Relaxed structures from a DFT study of an adlayer of CH3O on Al/Rh-terminated RhAl(110)

They can include metastable forms and reference structures, such as a clean host or a free molecule. Learned potentials proposed many of the starting structures, and made any amorphous part.

A slab (Al32CH3ORh32), relaxed in rev-vdW-DF2 with the first 32 atoms held:
69
Lattice="10.3569 0 0 -3.4523 9.7646 0 0 0 25" pbc="T T F"
Rh 0.863 1.221 6
Al 3.452 1.221 6
Rh 6.042 1.221 6
Al 8.631 1.221 6
Al 0 3.662 6
Rh 2.589 3.662 6
Al 5.178 3.662 6
Rh 7.768 3.662 6
Rh -0.863 6.103 6
Al 1.726 6.103 6
Rh 4.315 6.103 6
Al 6.905 6.103 6
Al -1.726 8.544 6
Rh 0.863 8.544 6
Al 3.452 8.544 6
Rh 6.042 8.544 6
Al 0 0 8.114
Rh 2.589 0 8.114
Al 5.178 0 8.114
Rh 7.768 0 8.114
Rh -0.863 2.441 8.114
Al 1.726 2.441 8.114
Rh 4.315 2.441 8.114
Al 6.905 2.441 8.114
Al -1.726 4.882 8.114
Rh 0.863 4.882 8.114
Al 3.452 4.882 8.114
Rh 6.042 4.882 8.114
Rh -2.589 7.324 8.114
Al 0 7.324 8.114
Rh 2.589 7.324 8.114
Al 5.179 7.324 8.114
Rh 0.847 1.232 10.169
Al 3.451 1.219 10.233
Rh 6.042 1.215 10.19
Al 8.63 1.225 10.246
Al -0.005 3.661 10.246
Rh 2.593 3.657 10.188
Al 5.186 3.658 10.246
Rh 7.77 3.66 10.189
Rh -0.858 6.104 10.19
Al 1.728 6.098 10.237
Rh 4.32 6.099 10.186
Al 6.91 6.097 10.246
Al -1.725 8.546 10.233
Rh 0.871 8.539 10.245
Al 3.457 8.543 10.237
Rh 6.047 8.542 10.188
Rh 7.761 -0.001 12.24
Rh 2.513 0.054 12.212
Rh 0.862 4.888 12.24
Rh 2.725 7.227 12.232
Rh 4.325 2.418 12.252
Rh 9.49 2.444 12.261
Rh 6.059 4.87 12.255
Rh -2.564 7.322 12.252
Al 10.335 0.008 12.442
Al 1.711 2.459 12.442
Al 3.485 4.831 12.432
Al 5.237 7.31 12.432
Al 6.911 2.439 12.455
Al -1.722 4.877 12.455
Al 0.003 7.35 12.462
Al 1.702 9.752 12.463
O 1.25 8.268 13.683
C 1.43 8.14 15.119
H 1.387 7.076 15.386
H 2.411 8.553 15.389
H 0.628 8.694 15.627

A slab (Al32CH3ORh32), relaxed in rev-vdW-DF2 with the first 32 atoms held:
69
Lattice="10.3569 0 0 -3.4523 9.7646 0 0 0 25" pbc="T T F"
Rh 0.863 1.221 6
Al 3.452 1.221 6
Rh 6.042 1.221 6
Al 8.631 1.221 6
Al 0 3.662 6
Rh 2.589 3.662 6
Al 5.178 3.662 6
Rh 7.768 3.662 6
Rh -0.863 6.103 6
Al 1.726 6.103 6
Rh 4.315 6.103 6
Al 6.905 6.103 6
Al -1.726 8.544 6
Rh 0.863 8.544 6
Al 3.452 8.544 6
Rh 6.042 8.544 6
Al 0 0 8.114
Rh 2.589 0 8.114
Al 5.178 0 8.114
Rh 7.768 0 8.114
Rh -0.863 2.441 8.114
Al 1.726 2.441 8.114
Rh 4.315 2.441 8.114
Al 6.905 2.441 8.114
Al -1.726 4.882 8.114
Rh 0.863 4.882 8.114
Al 3.452 4.882 8.114
Rh 6.042 4.882 8.114
Rh -2.589 7.324 8.114
Al 0 7.324 8.114
Rh 2.589 7.324 8.114
Al 5.179 7.324 8.114
Rh 0.871 1.216 10.184
Al 3.451 1.222 10.246
Rh 6.034 1.231 10.18
Al 8.628 1.226 10.229
Al 0.013 3.652 10.244
Rh 2.597 3.656 10.184
Rh 7.769 3.681 10.221
Rh -0.881 6.095 10.221
Al 1.72 6.104 10.229
Rh 4.306 6.1 10.185
Al 6.899 6.106 10.23
Rh 0.851 8.547 10.18
Al 3.441 8.552 10.242
Rh 6.041 8.554 10.185
Al 5.177 3.67 10.266
Al -1.734 8.543 10.266
Rh 7.749 0.028 12.245
Rh 9.494 2.401 12.24
Rh 0.901 4.895 12.24
Rh 2.557 7.332 12.245
Rh 2.596 0.007 12.263
Rh 4.311 2.433 12.263
Rh 5.972 4.988 12.262
Rh 7.646 7.354 12.261
Al 5.177 0.001 12.429
Al 1.716 2.448 12.43
Al 6.89 2.458 12.395
Al 3.455 4.885 12.449
Al -0.02 7.332 12.395
Al 5.081 7.392 12.396
Al 6.903 9.761 12.449
Al -1.579 4.779 12.485
O 7.726 5.523 13.757
C 7.73 5.523 15.189
H 6.881 6.124 15.545
H 7.633 4.491 15.561
H -1.685 5.959 15.558

A slab (Al32CH3ORh32), relaxed in rev-vdW-DF2 with the first 32 atoms held:
69
Lattice="10.3569 0 0 -3.4523 9.7646 0 0 0 25" pbc="T T F"
Rh 0.863 1.221 6
Al 3.452 1.221 6
Rh 6.042 1.221 6
Al 8.631 1.221 6
Al 0 3.662 6
Rh 2.589 3.662 6
Al 5.178 3.662 6
Rh 7.768 3.662 6
Rh -0.863 6.103 6
Al 1.726 6.103 6
Rh 4.315 6.103 6
Al 6.905 6.103 6
Al -1.726 8.544 6
Rh 0.863 8.544 6
Al 3.452 8.544 6
Rh 6.042 8.544 6
Al 0 0 8.114
Rh 2.589 0 8.114
Al 5.178 0 8.114
Rh 7.768 0 8.114
Rh -0.863 2.441 8.114
Al 1.726 2.441 8.114
Rh 4.315 2.441 8.114
Al 6.905 2.441 8.114
Al -1.726 4.882 8.114
Rh 0.863 4.882 8.114
Al 3.452 4.882 8.114
Rh 6.042 4.882 8.114
Rh -2.589 7.324 8.114
Al 0 7.324 8.114
Rh 2.589 7.324 8.114
Al 5.179 7.324 8.114
Rh 0.872 1.223 10.185
Al 3.458 1.22 10.229
Rh 6.059 1.229 10.221
Al 8.636 1.217 10.23
Rh 7.766 3.642 10.221
Rh 2.582 3.667 10.184
Al 5.165 3.671 10.244
Rh -0.856 6.093 10.18
Al 1.728 6.102 10.246
Rh 4.308 6.108 10.184
Al 6.907 6.097 10.229
Al -1.714 8.536 10.242
Rh 0.875 8.541 10.18
Rh 6.042 8.534 10.185
Al 0.001 3.654 10.266
Al 3.46 8.546 10.266
Rh 4.277 2.428 12.24
Rh 6.041 4.923 12.24
Rh -2.57 7.296 12.245
Rh -0.831 9.756 12.245
Rh -0.794 2.337 12.262
Rh 0.867 4.891 12.263
Rh 2.582 7.317 12.263
Rh 4.438 9.734 12.262
Al 1.723 2.439 12.449
Al -1.712 4.866 12.395
Al 3.462 4.875 12.43
Al 0.001 7.323 12.429
Al 5.18 7.327 12.449
Al -3.356 9.696 12.396
Al 1.745 9.756 12.395
Al 6.757 2.545 12.485
O 7.805 1.798 13.756
C 7.795 1.798 15.188
H 8.64 1.196 15.548
H 6.851 1.364 15.552
H 7.892 2.831 15.559

A slab (Al32CH3ORh32), relaxed in rev-vdW-DF2 with the first 32 atoms held:
69
Lattice="10.3569 0 0 -3.4523 9.7646 0 0 0 25" pbc="T T F"
Rh 0.863 1.221 6
Al 3.452 1.221 6
Rh 6.042 1.221 6
Al 8.631 1.221 6
Al 0 3.662 6
Rh 2.589 3.662 6
Al 5.178 3.662 6
Rh 7.768 3.662 6
Rh -0.863 6.103 6
Al 1.726 6.103 6
Rh 4.315 6.103 6
Al 6.905 6.103 6
Al -1.726 8.544 6
Rh 0.863 8.544 6
Al 3.452 8.544 6
Rh 6.042 8.544 6
Al 0 0 8.114
Rh 2.589 0 8.114
Al 5.178 0 8.114
Rh 7.768 0 8.114
Rh -0.863 2.441 8.114
Al 1.726 2.441 8.114
Rh 4.315 2.441 8.114
Al 6.905 2.441 8.114
Al -1.726 4.882 8.114
Rh 0.863 4.882 8.114
Al 3.452 4.882 8.114
Rh 6.042 4.882 8.114
Rh -2.589 7.324 8.114
Al 0 7.324 8.114
Rh 2.589 7.324 8.114
Al 5.179 7.324 8.114
Rh 0.863 1.227 10.19
Al 3.454 1.222 10.233
Rh 6.057 1.21 10.169
Al 8.631 1.216 10.246
Al -0.005 3.663 10.237
Rh 2.581 3.668 10.245
Al 5.177 3.66 10.233
Rh 7.762 3.664 10.188
Rh -0.868 6.106 10.186
Al 1.724 6.108 10.238
Rh 4.31 6.101 10.19
Al 6.898 6.109 10.246
Al -1.734 8.548 10.246
Rh 0.859 8.549 10.188
Al 3.457 8.545 10.246
Rh 6.039 8.546 10.189
Rh -0.857 2.442 12.24
Rh 4.39 2.388 12.212
Rh 0.726 4.979 12.231
Rh 2.59 7.318 12.24
Rh 2.579 0.024 12.252
Rh 6.016 4.884 12.252
Rh 7.749 7.337 12.254
Rh 4.319 9.762 12.261
Al 6.926 2.434 12.442
Al 8.571 4.897 12.432
Al -0.033 7.375 12.431
Al 1.741 9.747 12.442
Al 10.351 0.004 12.455
Al 1.752 2.455 12.464
Al 3.449 4.855 12.465
Al 5.174 7.329 12.455
O 2.195 3.942 13.684
C 2.004 4.073 15.119
H 1.014 3.678 15.381
H 2.065 5.136 15.388
H 2.791 3.503 15.634

A slab (Al32C2H6O2Rh32), relaxed in rev-vdW-DF2 with the first 32 atoms held:
74
Lattice="10.3569 0 0 -3.4523 9.7646 0 0 0 25" pbc="T T F"
Rh 0.863 1.221 6
Al 3.452 1.221 6
Rh 6.042 1.221 6
Al 8.631 1.221 6
Al 0 3.662 6
Rh 2.589 3.662 6
Al 5.178 3.662 6
Rh 7.768 3.662 6
Rh -0.863 6.103 6
Al 1.726 6.103 6
Rh 4.315 6.103 6
Al 6.905 6.103 6
Al -1.726 8.544 6
Rh 0.863 8.544 6
Al 3.452 8.544 6
Rh 6.042 8.544 6
Al 0 0 8.114
Rh 2.589 0 8.114
Al 5.178 0 8.114
Rh 7.768 0 8.114
Rh -0.863 2.441 8.114
Al 1.726 2.441 8.114
Rh 4.315 2.441 8.114
Al 6.905 2.441 8.114
Al -1.726 4.882 8.114
Rh 0.863 4.882 8.114
Al 3.452 4.882 8.114
Rh 6.042 4.882 8.114
Rh -2.589 7.324 8.114
Al 0 7.324 8.114
Rh 2.589 7.324 8.114
Al 5.179 7.324 8.114
Al 3.46 1.224 10.222
Rh 6.065 1.206 10.171
Al 8.635 1.219 10.231
Al -0.008 3.658 10.222
Al 5.174 3.664 10.231
Rh 7.744 3.676 10.171
Rh -0.868 6.103 10.185
Al 1.731 6.104 10.233
Rh 4.313 6.101 10.187
Al 6.893 6.107 10.244
Al -1.731 8.543 10.233
Rh 0.868 8.544 10.185
Al 3.464 8.54 10.244
Rh 6.044 8.546 10.187
Rh 0.874 1.222 10.255
Rh 2.579 3.66 10.255
Rh 4.386 2.388 12.201
Rh 9.424 2.494 12.201
Rh 0.734 4.96 12.221
Rh 2.61 7.304 12.242
Rh 7.747 7.343 12.242
Rh -0.734 9.687 12.22
Rh 6.007 4.885 12.259
Rh 4.35 9.762 12.259
Al 6.905 2.441 12.449
Al 8.557 4.908 12.43
Al 0 7.323 12.419
Al 1.8 9.739 12.43
Al 0.005 0.034 12.474
Al 1.726 2.441 12.522
Al 3.448 4.848 12.474
Al 5.179 7.324 12.465
O 1.261 0.97 13.72
O 2.192 3.912 13.72
C 1.5 0.714 15.128
C 1.953 4.167 15.128
H 2.02 5.25 15.303
H -2.019 9.396 15.303
H 2.508 1.065 15.39
H 0.946 3.815 15.39
H 0.74 1.239 15.725
H 2.713 3.642 15.724

A slab (Al32C2H6O2Rh32), relaxed in rev-vdW-DF2 with the first 32 atoms held:
74
Lattice="10.3569 0 0 -3.4523 9.7646 0 0 0 25" pbc="T T F"
Rh 0.863 1.221 6
Al 3.452 1.221 6
Rh 6.042 1.221 6
Al 8.631 1.221 6
Al 0 3.662 6
Rh 2.589 3.662 6
Al 5.178 3.662 6
Rh 7.768 3.662 6
Rh -0.863 6.103 6
Al 1.726 6.103 6
Rh 4.315 6.103 6
Al 6.905 6.103 6
Al -1.726 8.544 6
Rh 0.863 8.544 6
Al 3.452 8.544 6
Rh 6.042 8.544 6
Al 0 0 8.114
Rh 2.589 0 8.114
Al 5.178 0 8.114
Rh 7.768 0 8.114
Rh -0.863 2.441 8.114
Al 1.726 2.441 8.114
Rh 4.315 2.441 8.114
Al 6.905 2.441 8.114
Al -1.726 4.882 8.114
Rh 0.863 4.882 8.114
Al 3.452 4.882 8.114
Rh 6.042 4.882 8.114
Rh -2.589 7.324 8.114
Al 0 7.324 8.114
Rh 2.589 7.324 8.114
Al 5.179 7.324 8.114
Al 3.453 1.22 10.22
Rh 6.055 1.209 10.169
Al 8.629 1.221 10.236
Al -0.01 3.669 10.237
Al 5.168 3.662 10.23
Rh 7.752 3.669 10.185
Rh -0.875 6.115 10.185
Al 1.725 6.104 10.236
Rh 4.308 6.104 10.187
Al 6.891 6.112 10.243
Rh 0.879 8.536 10.169
Al 3.458 8.54 10.242
Al -1.73 8.554 10.23
Rh 6.039 8.551 10.187
Rh 0.856 1.238 10.254
Rh 2.57 3.662 10.254
Rh 4.364 2.387 12.212
Rh 9.352 2.541 12.224
Rh 0.722 4.983 12.225
Rh 2.597 7.312 12.245
Rh -0.796 9.737 12.212
Rh 4.329 9.761 12.245
Rh 5.996 4.896 12.252
Rh 7.74 7.362 12.252
Al 0.028 0.026 12.448
Al 6.866 2.448 12.431
Al 3.437 4.848 12.448
Al 8.547 4.942 12.428
Al -0.019 7.358 12.431
Al 1.759 9.741 12.438
Al 5.167 7.332 12.454
Al 1.767 2.413 12.584
O 0.433 1.508 13.712
O 2.176 3.971 13.712
C 0.118 1.477 15.129
C 2.103 4.277 15.129
H 9.667 0.749 15.29
H 2.513 5.284 15.29
H -0.223 2.468 15.45
H 1.055 4.262 15.453
H 1.015 1.174 15.69
H 2.693 3.536 15.688

A slab (Al32C2H6O2Rh32), relaxed in rev-vdW-DF2 with the first 32 atoms held:
74
Lattice="10.3569 0 0 -3.4523 9.7646 0 0 0 25" pbc="T T F"
Rh 0.863 1.221 6
Al 3.452 1.221 6
Rh 6.042 1.221 6
Al 8.631 1.221 6
Al 0 3.662 6
Rh 2.589 3.662 6
Al 5.178 3.662 6
Rh 7.768 3.662 6
Rh -0.863 6.103 6
Al 1.726 6.103 6
Rh 4.315 6.103 6
Al 6.905 6.103 6
Al -1.726 8.544 6
Rh 0.863 8.544 6
Al 3.452 8.544 6
Rh 6.042 8.544 6
Al 0 0 8.114
Rh 2.589 0 8.114
Al 5.178 0 8.114
Rh 7.768 0 8.114
Rh -0.863 2.441 8.114
Al 1.726 2.441 8.114
Rh 4.315 2.441 8.114
Al 6.905 2.441 8.114
Al -1.726 4.882 8.114
Rh 0.863 4.882 8.114
Al 3.452 4.882 8.114
Rh 6.042 4.882 8.114
Rh -2.589 7.324 8.114
Al 0 7.324 8.114
Rh 2.589 7.324 8.114
Al 5.179 7.324 8.114
Rh 0.863 1.221 10.192
Al 3.453 1.227 10.23
Rh 6.042 1.221 10.156
Al 8.63 1.214 10.23
Al 0 3.657 10.234
Rh 2.582 3.666 10.248
Al 5.173 3.659 10.23
Rh 7.765 3.658 10.189
Rh -0.863 6.103 10.191
Al 1.731 6.104 10.234
Rh 4.315 6.103 10.191
Al 6.9 6.101 10.234
Al -1.726 8.549 10.234
Rh 0.866 8.548 10.189
Al 3.458 8.547 10.23
Rh 6.048 8.539 10.248
Rh 2.574 0.021 12.24
Rh 7.7 0.047 12.22
Rh -0.848 2.42 12.24
Rh 4.383 2.394 12.22
Rh 6.016 4.89 12.24
Rh 0.744 4.966 12.233
Rh -2.47 7.239 12.233
Rh 2.615 7.316 12.24
Al 6.912 2.452 12.449
Al 8.597 4.834 12.428
Al 0.034 7.371 12.428
Al 1.719 9.754 12.449
Al 1.754 2.447 12.47
Al 3.455 4.853 12.47
Al 5.175 7.353 12.469
Al 6.876 9.759 12.471
O 2.187 3.943 13.691
O 6.442 8.261 13.691
C 1.988 4.081 15.121
C 6.638 8.121 15.121
H 0.985 3.711 15.375
H 2.071 5.143 15.389
H 6.555 7.058 15.386
H -2.717 8.49 15.379
H 2.757 3.492 15.644
H 5.867 8.707 15.643

A slab (Al32C2H6O2Rh32), relaxed in rev-vdW-DF2 with the first 32 atoms held:
74
Lattice="10.3569 0 0 -3.4523 9.7646 0 0 0 25" pbc="T T F"
Rh 0.863 1.221 6
Al 3.452 1.221 6
Rh 6.042 1.221 6
Al 8.631 1.221 6
Al 0 3.662 6
Rh 2.589 3.662 6
Al 5.178 3.662 6
Rh 7.768 3.662 6
Rh -0.863 6.103 6
Al 1.726 6.103 6
Rh 4.315 6.103 6
Al 6.905 6.103 6
Al -1.726 8.544 6
Rh 0.863 8.544 6
Al 3.452 8.544 6
Rh 6.042 8.544 6
Al 0 0 8.114
Rh 2.589 0 8.114
Al 5.178 0 8.114
Rh 7.768 0 8.114
Rh -0.863 2.441 8.114
Al 1.726 2.441 8.114
Rh 4.315 2.441 8.114
Al 6.905 2.441 8.114
Al -1.726 4.882 8.114
Rh 0.863 4.882 8.114
Al 3.452 4.882 8.114
Rh 6.042 4.882 8.114
Rh -2.589 7.324 8.114
Al 0 7.324 8.114
Rh 2.589 7.324 8.114
Al 5.179 7.324 8.114
Rh 0.865 1.22 10.25
Al 3.46 1.222 10.235
Rh 6.044 1.222 10.189
Al 8.625 1.222 10.233
Al 0 3.662 10.221
Rh 2.603 3.65 10.172
Al 5.178 3.662 10.242
Rh 7.754 3.674 10.172
Rh -0.865 6.103 10.25
Al 1.732 6.101 10.233
Rh 4.313 6.101 10.189
Al 6.897 6.102 10.235
Al -1.726 8.544 10.223
Rh 0.865 8.542 10.186
Al 3.452 8.544 10.242
Rh 6.04 8.546 10.186
Rh 4.311 2.44 12.244
Rh 9.407 2.518 12.217
Rh 0.95 4.806 12.217
Rh 6.046 4.883 12.244
Rh 7.645 7.425 12.218
Rh -0.74 9.663 12.218
Rh 7.774 0.007 12.251
Rh 2.583 7.317 12.252
Al 5.129 7.33 12.448
Al 1.776 9.758 12.448
Al 10.326 0.06 12.473
Al 1.731 2.414 12.451
Al 6.873 2.442 12.458
Al -1.731 4.91 12.451
Al 3.483 4.882 12.458
Al 0.03 7.263 12.473
O 1.199 0.997 13.697
O -1.201 6.328 13.698
C 1.337 0.932 15.137
C -1.344 6.398 15.137
H 2.344 1.272 15.414
H 7.999 6.075 15.41
H -1.183 7.436 15.46
H -2.262 9.657 15.462
H 0.576 1.577 15.601
H -0.595 5.744 15.606

A slab (Al32C4H12O4Rh32), relaxed in rev-vdW-DF2 with the first 32 atoms held:
84
Lattice="10.3569 0 0 -3.4523 9.7646 0 0 0 25" pbc="T T F"
Rh 0.863 1.221 6
Al 3.452 1.221 6
Rh 6.042 1.221 6
Al 8.631 1.221 6
Al 0 3.662 6
Rh 2.589 3.662 6
Al 5.178 3.662 6
Rh 7.768 3.662 6
Rh -0.863 6.103 6
Al 1.726 6.103 6
Rh 4.315 6.103 6
Al 6.905 6.103 6
Al -1.726 8.544 6
Rh 0.863 8.544 6
Al 3.452 8.544 6
Rh 6.042 8.544 6
Al 0 0 8.114
Rh 2.589 0 8.114
Al 5.178 0 8.114
Rh 7.768 0 8.114
Rh -0.863 2.441 8.114
Al 1.726 2.441 8.114
Rh 4.315 2.441 8.114
Al 6.905 2.441 8.114
Al -1.726 4.882 8.114
Rh 0.863 4.882 8.114
Al 3.452 4.882 8.114
Rh 6.042 4.882 8.114
Rh -2.589 7.324 8.114
Al 0 7.324 8.114
Rh 2.589 7.324 8.114
Al 5.179 7.324 8.114
Al 3.441 1.221 10.213
Rh 6.022 1.235 10.166
Al 8.635 1.21 10.213
Rh 7.788 3.648 10.166
Al 0.011 3.661 10.213
Al 5.174 3.672 10.213
Rh -0.883 6.117 10.165
Al 1.73 6.092 10.213
Al 6.893 6.103 10.213
Rh 0.883 8.53 10.166
Al 3.464 8.544 10.213
Al -1.73 8.555 10.213
Rh 0.857 1.225 10.259
Rh 2.596 3.657 10.259
Rh 4.309 6.108 10.259
Rh 6.048 8.54 10.259
Rh 7.723 0.032 12.189
Rh 4.412 2.373 12.218
Rh 9.397 2.51 12.218
Rh 0.818 4.914 12.189
Rh 6.086 4.851 12.189
Rh -2.492 7.255 12.218
Rh 2.492 7.392 12.218
Rh -0.818 9.733 12.189
Al 5.178 0 12.401
Al 6.905 2.441 12.402
Al -1.726 4.882 12.401
Al 0 7.324 12.401
Al 0 -0.001 12.544
Al 1.726 2.441 12.544
Al 3.452 4.883 12.544
Al 5.178 7.324 12.543
O 0.493 1.481 13.779
O 2.959 3.4 13.778
O 3.946 6.364 13.778
O 6.411 8.282 13.778
C 0.119 1.744 15.152
C 3.332 3.136 15.152
C 3.57 6.63 15.15
C 6.785 8.015 15.151
H 9.457 1.367 15.324
H 3.317 2.05 15.325
H 0.133 2.83 15.325
H 4.35 3.512 15.325
H 2.55 6.256 15.322
H 6.768 6.929 15.323
H 3.587 7.716 15.323
H -2.552 8.389 15.323
H 0.828 1.243 15.829
H 2.622 3.638 15.829
H 4.277 6.127 15.83
H 6.077 8.518 15.829

A slab (Al32C4H12O4Rh32), relaxed in rev-vdW-DF2 with the first 32 atoms held:
84
Lattice="10.3569 0 0 -3.4523 9.7646 0 0 0 25" pbc="T T F"
Rh 0.863 1.221 6
Al 3.452 1.221 6
Rh 6.042 1.221 6
Al 8.631 1.221 6
Al 0 3.662 6
Rh 2.589 3.662 6
Al 5.178 3.662 6
Rh 7.768 3.662 6
Rh -0.863 6.103 6
Al 1.726 6.103 6
Rh 4.315 6.103 6
Al 6.905 6.103 6
Al -1.726 8.544 6
Rh 0.863 8.544 6
Al 3.452 8.544 6
Rh 6.042 8.544 6
Al 0 0 8.114
Rh 2.589 0 8.114
Al 5.178 0 8.114
Rh 7.768 0 8.114
Rh -0.863 2.441 8.114
Al 1.726 2.441 8.114
Rh 4.315 2.441 8.114
Al 6.905 2.441 8.114
Al -1.726 4.882 8.114
Rh 0.863 4.882 8.114
Al 3.452 4.882 8.114
Rh 6.042 4.882 8.114
Rh -2.589 7.324 8.114
Al 0 7.324 8.114
Rh 2.589 7.324 8.114
Al 5.179 7.324 8.114
Al 3.448 1.216 10.213
Rh 6.04 1.221 10.187
Al 8.632 1.219 10.225
Rh 2.616 3.643 10.236
Al 0.001 3.668 10.196
Al 5.182 3.668 10.214
Rh 7.783 3.656 10.173
Rh -0.914 6.139 10.232
Al 1.72 6.1 10.196
Al 6.886 6.113 10.219
Rh 0.873 8.532 10.173
Al 3.454 8.544 10.225
Al -1.742 8.558 10.219
Rh 6.033 8.55 10.192
Rh 0.853 1.238 10.256
Rh 4.295 6.107 10.256
Rh 0.87 4.877 12.127
Rh 4.426 2.363 12.216
Rh 9.387 2.553 12.229
Rh 6.096 4.851 12.19
Rh 2.448 7.387 12.228
Rh -0.816 9.724 12.19
Rh 4.329 9.755 12.233
Rh 7.592 7.448 12.255
Al 6.915 2.429 12.417
Al 1.741 9.759 12.416
Al -0.007 0.081 12.473
Al 1.755 2.462 12.546
Al 3.442 4.848 12.547
Al -1.73 4.945 12.456
Al -0.06 7.306 12.456
Al 5.1 7.303 12.473
O 0.519 1.547 13.749
O 3.892 6.319 13.749
O -1.296 6.409 13.725
O 3.027 3.352 13.805
C 0.209 1.721 15.147
C -1.494 6.55 15.143
C 3.622 6.554 15.147
C 3.439 3.061 15.159
H 9.555 1.331 15.338
H 3.431 1.972 15.312
H 4.461 3.436 15.313
H 3.649 7.637 15.337
H 0.236 2.794 15.393
H 2.62 6.167 15.391
H 7.866 6.165 15.407
H -1.429 7.615 15.411
H -0.718 5.981 15.679
H 0.945 1.173 15.757
H 4.384 6.045 15.758
H 2.747 3.547 15.867

A slab (Al32C4H12O4Rh32), relaxed in rev-vdW-DF2 with the first 32 atoms held:
84
Lattice="10.3569 0 0 -3.4523 9.7646 0 0 0 25" pbc="T T F"
Rh 0.863 1.221 6
Al 3.452 1.221 6
Rh 6.042 1.221 6
Al 8.631 1.221 6
Al 0 3.662 6
Rh 2.589 3.662 6
Al 5.178 3.662 6
Rh 7.768 3.662 6
Rh -0.863 6.103 6
Al 1.726 6.103 6
Rh 4.315 6.103 6
Al 6.905 6.103 6
Al -1.726 8.544 6
Rh 0.863 8.544 6
Al 3.452 8.544 6
Rh 6.042 8.544 6
Al 0 0 8.114
Rh 2.589 0 8.114
Al 5.178 0 8.114
Rh 7.768 0 8.114
Rh -0.863 2.441 8.114
Al 1.726 2.441 8.114
Rh 4.315 2.441 8.114
Al 6.905 2.441 8.114
Al -1.726 4.882 8.114
Rh 0.863 4.882 8.114
Al 3.452 4.882 8.114
Rh 6.042 4.882 8.114
Rh -2.589 7.324 8.114
Al 0 7.324 8.114
Rh 2.589 7.324 8.114
Al 5.179 7.324 8.114
Al 3.436 1.214 10.217
Rh 6.036 1.212 10.172
Al 8.636 1.217 10.221
Al 0.017 3.668 10.217
Al 5.174 3.665 10.221
Rh 7.774 3.67 10.172
Rh -0.858 6.11 10.15
Al 1.735 6.096 10.217
Al 6.906 6.121 10.216
Rh 0.858 8.537 10.15
Al 3.451 8.526 10.217
Al -1.735 8.55 10.217
Rh 0.854 1.226 10.258
Rh 2.599 3.656 10.258
Rh 4.324 6.096 10.258
Rh 6.033 8.551 10.258
Rh 7.653 0.067 12.2
Rh 4.417 2.355 12.202
Rh 9.393 2.527 12.202
Rh 6.157 4.815 12.2
Rh 0.837 4.92 12.208
Rh -2.544 7.311 12.207
Rh 2.544 7.336 12.207
Rh -0.837 9.727 12.208
Al 6.905 2.441 12.384
Al -1.693 4.928 12.397
Al 0 7.324 12.437
Al 1.694 9.719 12.397
Al 1.726 2.441 12.528
Al 5.179 7.324 12.526
Al 3.413 4.913 12.627
Al -3.412 9.734 12.628
O 0.442 1.576 13.777
O 3.012 3.31 13.776
O 4.797 5.826 13.777
O 5.561 8.821 13.777
C 0.139 1.977 15.135
C 3.318 2.909 15.134
C 5.297 5.68 15.129
C 5.06 8.973 15.128
H 8.182 0.242 15.284
H 2.987 1.87 15.279
H 9.412 1.939 15.298
H 0.474 3.015 15.28
H 4.402 2.951 15.294
H 5.63 4.647 15.289
H 6.161 6.348 15.259
H 4.192 8.309 15.258
H 0.655 1.306 15.841
H 2.802 3.579 15.84
H 4.501 5.939 15.846
H 5.853 8.713 15.847

A slab (Al32C4H12O4Rh32), relaxed in rev-vdW-DF2 with the first 32 atoms held:
84
Lattice="10.3569 0 0 -3.4523 9.7646 0 0 0 25" pbc="T T F"
Rh 0.863 1.221 6
Al 3.452 1.221 6
Rh 6.042 1.221 6
Al 8.631 1.221 6
Al 0 3.662 6
Rh 2.589 3.662 6
Al 5.178 3.662 6
Rh 7.768 3.662 6
Rh -0.863 6.103 6
Al 1.726 6.103 6
Rh 4.315 6.103 6
Al 6.905 6.103 6
Al -1.726 8.544 6
Rh 0.863 8.544 6
Al 3.452 8.544 6
Rh 6.042 8.544 6
Al 0 0 8.114
Rh 2.589 0 8.114
Al 5.178 0 8.114
Rh 7.768 0 8.114
Rh -0.863 2.441 8.114
Al 1.726 2.441 8.114
Rh 4.315 2.441 8.114
Al 6.905 2.441 8.114
Al -1.726 4.882 8.114
Rh 0.863 4.882 8.114
Al 3.452 4.882 8.114
Rh 6.042 4.882 8.114
Rh -2.589 7.324 8.114
Al 0 7.324 8.114
Rh 2.589 7.324 8.114
Al 5.179 7.324 8.114
Rh 0.897 1.186 10.236
Al 3.46 1.214 10.227
Rh 6.04 1.229 10.191
Al 8.625 1.233 10.198
Al 0.006 3.65 10.198
Rh 2.591 3.653 10.191
Al 5.171 3.668 10.227
Rh 7.734 3.696 10.236
Rh -0.829 6.068 10.236
Al 1.734 6.096 10.227
Rh 4.314 6.112 10.191
Al 6.899 6.115 10.198
Al -1.721 8.532 10.198
Rh 0.865 8.535 10.191
Al 3.445 8.551 10.227
Rh 6.008 8.579 10.236
Rh -0.863 2.441 12.13
Rh -2.589 7.324 12.13
Rh 7.644 0.128 12.233
Rh 4.315 2.441 12.232
Rh 0.987 4.755 12.233
Rh 5.918 5.01 12.233
Rh 2.589 7.323 12.232
Rh -0.739 9.637 12.233
Al 5.178 0 12.43
Al 3.452 4.882 12.43
Al 0 0 12.546
Al 1.737 2.35 12.469
Al 6.893 2.532 12.469
Al -1.726 4.882 12.546
Al 0.011 7.233 12.469
Al 5.167 7.414 12.469
O 1.267 0.872 13.764
O 7.364 4.01 13.764
O -0.46 5.755 13.764
O 5.638 8.892 13.764
C 1.61 0.688 15.152
C 7.02 4.194 15.152
C -0.116 5.57 15.152
C 5.294 9.076 15.152
H 2.62 1.087 15.325
H 6.011 3.793 15.325
H 0.892 5.973 15.326
H 4.285 8.674 15.325
H 8.754 0.387 15.389
H -0.122 4.495 15.388
H 7.029 5.268 15.389
H -1.852 9.378 15.389
H 0.882 1.221 15.785
H 7.749 3.661 15.784
H -0.847 6.099 15.785
H 6.024 8.546 15.785
